Relaxed structures: P-3m1 Er2O2Se(0001) on P63/mmc MoSe2(0001)

3 cells of Er2O2Se(0001) on 4 of MoSe2(0001), with [01-10] along [11-20]; the film is strained by +1.5% and +1.5% in the plane and −1.0% along its normal. The learned potential PET-MAD placed the film on the substrate, for up to three pairs of terminations. DFT then relaxed up to 6 Å on each side of the interface, with the rest of the substrate held and the rest of the film rigid, and the same atoms of each slab alone.

The strained slab of P-3m1 Er2O2Se(0001) alone (18 Er, 18 O and 9 Se atoms), relaxed in r2SCAN+rVV10:
45
Lattice="6.6199 0 0 -3.31 5.733 0 0 0 32" pbc="T T F"
O 2.298 1.24 6.862
O -1.012 3.152 6.862
O 2.298 5.063 6.862
Er 0.091 1.241 7.412
Er 3.402 3.152 7.412
Er 0.091 5.063 7.412
Se 4.505 1.24 9.352
Se 1.195 3.151 9.352
Se -2.115 5.063 9.352
Er 2.298 1.241 11.297
Er -1.011 3.151 11.297
Er 2.298 5.062 11.297
O 0.092 1.24 11.84
O 3.402 3.151 11.84
O 0.092 5.062 11.84
O 2.298 1.242 13.519
O -1.012 3.152 13.519
O 2.298 5.064 13.519
Er 0.092 1.241 14.062
Er 3.402 3.152 14.062
Er 0.092 5.063 14.062
Se 4.505 1.24 16.002
Se 1.195 3.151 16.002
Se -2.115 5.062 16.002
Er 2.299 1.24 17.943
Er -1.011 3.151 17.943
Er 2.299 5.062 17.943
O 0.092 1.24 18.485
O 3.402 3.151 18.485
O 0.092 5.062 18.485
O 2.298 1.242 20.164
O -1.012 3.152 20.164
O 2.298 5.064 20.164
Er 0.088 1.239 20.74
Er 3.398 3.15 20.74
Er 0.088 5.061 20.74
Se 4.504 1.24 22.73
Se 1.194 3.151 22.73
Se -2.116 5.062 22.73
Er 2.297 1.237 24.72
Er -1.013 3.148 24.72
Er 2.297 5.059 24.72
O 0.092 1.238 25.284
O 3.402 3.149 25.284
O 0.092 5.06 25.284
